Relaxed structures from a DFT study of gaseous Nb(SiH3)Cl4; name: tetrachloro(silyl)niobium

They can include metastable forms and fragments. An ion may have rearranged or come apart. Learned potentials proposed many of the starting structures.

The cation of Nb(SiH3)Cl4 (4 Cl, 3 H, 1 Nb and 1 Si atoms, charge +1, doublet), relaxed in ωB97X-D3(BJ):
9
pbc="F F F"
Nb -0.103 1.588 -1.048
Si 0.215 -1.626 1.009
H -1.015 -2.023 0.316
H 1.235 -2.674 1.142
H 0.059 -0.742 2.168
Cl -0.752 1.377 -3.153
Cl 0.927 3.397 -0.297
Cl 1.238 -0.344 -0.47
Cl -1.803 1.047 0.331

The anion of Nb(SiH3)Cl4 (4 Cl, 3 H, 1 Nb and 1 Si atoms, charge -1, doublet), relaxed in ωB97X-D3(BJ):
9
pbc="F F F"
Nb -0.717 0.882 0.313
Si 0.892 -1.017 -0.353
H 0.537 -1.503 -1.723
H 2.351 -0.701 -0.403
H 0.767 -2.203 0.547
Cl -0.911 1.054 2.619
Cl -2.382 -0.849 0.245
Cl -1.653 1.908 -1.549
Cl 1.116 2.428 0.304

The neutral form of Nb(SiH3)Cl3 (3 Cl, 3 H, 1 Nb and 1 Si atoms, doublet), relaxed in ωB97X-D3(BJ):
8
pbc="F F F"
Nb -0.419 -0.202 1.266
Si 0.401 0.086 -1.143
H 1.295 -1.019 -1.579
H -0.763 0.154 -2.064
H 1.149 1.368 -1.216
Cl -1.613 1.722 1.506
Cl 1.591 -0.041 2.289
Cl -1.641 -2.068 0.94

The cation of Nb(SiH3)Cl3 (3 Cl, 3 H, 1 Nb and 1 Si atoms, charge +1, singlet), relaxed in ωB97X-D3(BJ):
8
pbc="F F F"
Nb -0.384 -0.209 1.235
Si 0.378 0.205 -1.213
H 1.215 -0.97 -1.528
H -0.887 0.273 -1.971
H 1.119 1.481 -1.146
Cl -1.597 1.596 1.51
Cl 1.589 -0.269 2.185
Cl -1.433 -2.108 0.927

The anion of Nb(SiH3)Cl3 (3 Cl, 3 H, 1 Nb and 1 Si atoms, charge -1, triplet), relaxed in ωB97X-D3(BJ):
8
pbc="F F F"
Nb -0.013 -0.707 -1.129
Si 0.012 0.654 1.045
H 1.186 1.581 1.215
H 0.036 -0.155 2.315
H -1.168 1.566 1.251
Cl -0.063 0.976 -2.786
Cl 2.001 -1.934 -0.997
Cl -1.989 -1.983 -0.914
